Relaxed structures: Rb4HfTe4

In Rb4HfTe4, one Te atom in 16 was replaced by P or S. All runs used one cell of 36 atoms, in which the atoms and the lattice relaxed.

P substituting for Te in Rb4HfTe4 (I-42m), 1 in 16, spin-polarized, relaxed in HSE06:
36
Lattice="7.5497 7.5497 0 -7.5021 7.5021 0.0801 -0.1033 -7.4464 14.6833" pbc="T T T"
Hf -0.005 0.005 0.014
Te -1.568 1.568 1.603
Te 1.545 6.005 1.612
Te -1.57 9.119 1.615
Te -5.953 5.953 1.702
Rb 2.24 2.276 2.077
Rb -2.232 5.294 2.132
Rb 5.274 5.31 2.077
Rb 2.255 9.782 2.132
Rb -1.511 1.511 5.325
Rb 1.518 6.031 5.292
Rb -5.985 5.985 5.415
Rb -1.502 9.052 5.351
Te 2.204 2.231 5.78
Te 5.318 5.346 5.78
Te -2.131 5.29 5.875
Te 2.26 9.68 5.875
Hf -3.718 3.718 7.446
Hf 3.744 3.806 7.381
P -2.249 2.25 8.769
Te 2.209 -2.209 8.995
Te 5.297 2.253 8.972
Te 2.179 5.371 8.974
Rb -1.551 -1.397 9.403
Rb 1.397 1.551 9.403
Rb -6.097 1.584 9.511
Rb -1.584 6.097 9.511
Rb -2.328 2.328 12.43
Rb 5.183 2.367 12.634
Rb 2.154 -2.154 12.662
Rb 2.181 5.369 12.683
Te -1.671 -1.448 13.102
Te 1.448 1.671 13.102
Te -6.043 1.614 13.184
Te -1.614 6.043 13.184
Hf -0.12 0.12 14.698

P substituting for Te in Rb4HfTe4 (I-42m), 1 in 16, spin-polarized, relaxed in PBEsol:
36
Lattice="7.4164 7.4164 0 -7.3477 7.3477 0.1014 -0.1343 -7.2822 14.4704" pbc="T T T"
Hf 0 0 0.022
Te -1.552 1.552 1.608
Te 1.556 5.86 1.596
Te -1.542 8.958 1.62
Te -5.798 5.798 1.711
Rb 2.201 2.227 2.053
Rb -2.167 5.188 2.11
Rb 5.19 5.216 2.053
Rb 2.229 9.583 2.11
Rb 1.5 5.916 5.204
Rb -1.491 1.491 5.276
Rb -1.471 8.887 5.3
Rb -5.88 5.88 5.351
Te 2.137 2.182 5.688
Te 5.234 5.28 5.688
Te -2.06 5.206 5.8
Te 2.21 9.477 5.8
Hf 3.668 3.749 7.281
Hf -3.668 3.668 7.361
P -2.218 2.218 8.665
Te 2.105 -2.105 8.861
Te 5.212 2.204 8.856
Te 2.106 5.311 8.855
Rb -1.565 -1.32 9.267
Rb 1.32 1.565 9.267
Rb -5.957 1.557 9.406
Rb -1.557 5.957 9.406
Rb -2.3 2.3 12.25
Rb 2.084 -2.084 12.468
Rb 5.072 2.345 12.451
Rb 2.122 5.294 12.511
Te -1.683 -1.422 12.91
Te 1.422 1.683 12.91
Te -5.922 1.614 13.016
Te -1.614 5.922 13.016
Hf -0.137 0.137 14.491

P substituting for Te in Rb4HfTe4 (I-42m), 1 in 16, spin-polarized, relaxed in r2SCAN:
36
Lattice="7.5092 7.5092 0 -7.4554 7.4554 0.0881 -0.1139 -7.3953 14.6651" pbc="T T T"
Hf -0.006 0.006 0.016
Te -1.569 1.569 1.608
Te 1.551 5.959 1.614
Te -1.565 9.075 1.619
Te -5.906 5.906 1.712
Rb 2.231 2.269 2.08
Rb -2.22 5.257 2.135
Rb 5.24 5.278 2.08
Rb 2.252 9.729 2.135
Rb -1.499 1.499 5.321
Rb 1.507 6.002 5.282
Rb -1.486 8.995 5.349
Rb -5.96 5.96 5.411
Te 2.179 2.214 5.771
Te 5.295 5.33 5.771
Te -2.11 5.269 5.87
Te 2.24 9.619 5.87
Hf -3.704 3.704 7.443
Hf 3.722 3.788 7.374
P -2.242 2.242 8.766
Te 2.174 -2.174 8.981
Te 5.276 2.233 8.961
Te 2.155 5.354 8.97
Rb -1.547 -1.364 9.393
Rb 1.364 1.547 9.393
Rb -6.044 1.562 9.513
Rb -1.562 6.044 9.513
Rb -2.331 2.331 12.422
Rb 2.136 -2.136 12.643
Rb 5.141 2.368 12.612
Rb 2.167 5.342 12.674
Te -1.678 -1.442 13.087
Te 1.442 1.678 13.087
Te -6.006 1.621 13.177
Te -1.621 6.006 13.177
Hf -0.126 0.126 14.683

S substituting for Te in Rb4HfTe4 (I-42m), 1 in 16, relaxed in HSE06:
36
Lattice="7.5452 7.5452 0 -7.4713 7.4713 0.1001 -0.1359 -7.4093 14.6531" pbc="T T T"
Hf -0.015 0.015 0.007
Te -1.575 1.575 1.603
Te 1.537 6.008 1.619
Te -1.574 9.119 1.609
Te -5.934 5.934 1.714
Rb 2.223 2.284 2.075
Rb -2.227 5.289 2.147
Rb 5.261 5.323 2.075
Rb 2.256 9.773 2.147
Rb -1.514 1.514 5.331
Rb 1.512 6.033 5.309
Rb -1.47 9.015 5.348
Rb -5.925 5.925 5.418
Te 2.194 2.226 5.775
Te 5.319 5.352 5.775
Te -2.144 5.262 5.869
Te 2.283 9.69 5.869
Hf 3.754 3.791 7.367
Hf -3.665 3.665 7.507
Te 5.312 2.233 8.94
S -2.308 2.308 8.855
Te 2.218 -2.218 8.993
Te 2.201 5.344 8.986
Rb -1.607 -1.348 9.382
Rb 1.348 1.607 9.382
Rb -6.032 1.523 9.484
Rb -1.523 6.032 9.484
Rb -2.361 2.361 12.387
Rb 2.117 -2.117 12.647
Rb 5.15 2.395 12.582
Rb 2.165 5.381 12.691
Te -1.702 -1.411 13.066
Te 1.411 1.702 13.066
Te -6.053 1.628 13.166
Te -1.628 6.053 13.166
Hf -0.156 0.156 14.668

S substituting for Te in Rb4HfTe4 (I-42m), 1 in 16, relaxed in PBEsol:
36
Lattice="7.4086 7.4086 0 -7.3221 7.3221 0.1116 -0.1529 -7.2558 14.446" pbc="T T T"
Hf -0.012 0.012 0.01
Te -1.561 1.561 1.601
Te 1.542 5.867 1.608
Te -1.554 8.962 1.601
Te -5.787 5.787 1.71
Rb 2.18 2.235 2.052
Rb -2.169 5.189 2.125
Rb 5.174 5.229 2.052
Rb 2.22 9.577 2.125
Rb 1.488 5.921 5.232
Rb -1.493 1.493 5.268
Rb -5.816 5.816 5.344
Rb -1.442 8.851 5.283
Te 2.129 2.171 5.684
Te 5.238 5.28 5.684
Te -2.088 5.187 5.789
Te 2.221 9.497 5.789
Hf 3.679 3.73 7.266
Hf -3.603 3.603 7.411
S -2.246 2.246 8.758
Te 5.228 2.181 8.826
Te 2.136 -2.136 8.864
Te 2.132 5.276 8.87
Rb -1.599 -1.29 9.246
Rb 1.29 1.599 9.246
Rb -5.907 1.498 9.369
Rb -1.498 5.907 9.369
Rb -2.323 2.323 12.215
Rb 5.046 2.363 12.407
Rb 2.06 -2.06 12.464
Rb 2.112 5.296 12.516
Te -1.701 -1.398 12.876
Te 1.398 1.701 12.876
Te -5.923 1.623 12.99
Te -1.623 5.923 12.99
Hf -0.162 0.162 14.464

S substituting for Te in Rb4HfTe4 (I-42m), 1 in 16, relaxed in r2SCAN:
36
Lattice="7.5075 7.5075 0 -7.4228 7.4228 0.1145 -0.155 -7.3525 14.626" pbc="T T T"
Hf -0.018 0.018 0.009
Te -1.577 1.577 1.609
Te 1.542 5.966 1.626
Te -1.57 9.077 1.613
Te -5.887 5.887 1.729
Rb 2.212 2.279 2.077
Rb 5.228 5.296 2.077
Rb -2.214 5.255 2.153
Rb 2.252 9.721 2.153
Rb -1.504 1.504 5.327
Rb 1.5 6.008 5.304
Rb -1.453 8.96 5.346
Rb -5.902 5.902 5.419
Te 2.17 2.211 5.765
Te 5.297 5.337 5.765
Te -2.127 5.244 5.868
Te 2.263 9.635 5.868
Hf 3.733 3.775 7.359
Hf -3.647 3.647 7.503
S -2.282 2.282 8.848
Te 5.292 2.216 8.925
Te 2.191 -2.191 8.98
Te 2.18 5.327 8.982
Rb -1.603 -1.302 9.363
Rb 1.302 1.603 9.363
Rb -5.992 1.505 9.486
Rb -1.505 5.992 9.486
Rb -2.371 2.371 12.361
Rb 2.093 -2.093 12.628
Rb 5.098 2.409 12.554
Rb 2.145 5.363 12.679
Te -1.716 -1.398 13.044
Te 1.398 1.716 13.044
Te -6.024 1.64 13.156
Te -1.64 6.024 13.156
Hf -0.171 0.171 14.645
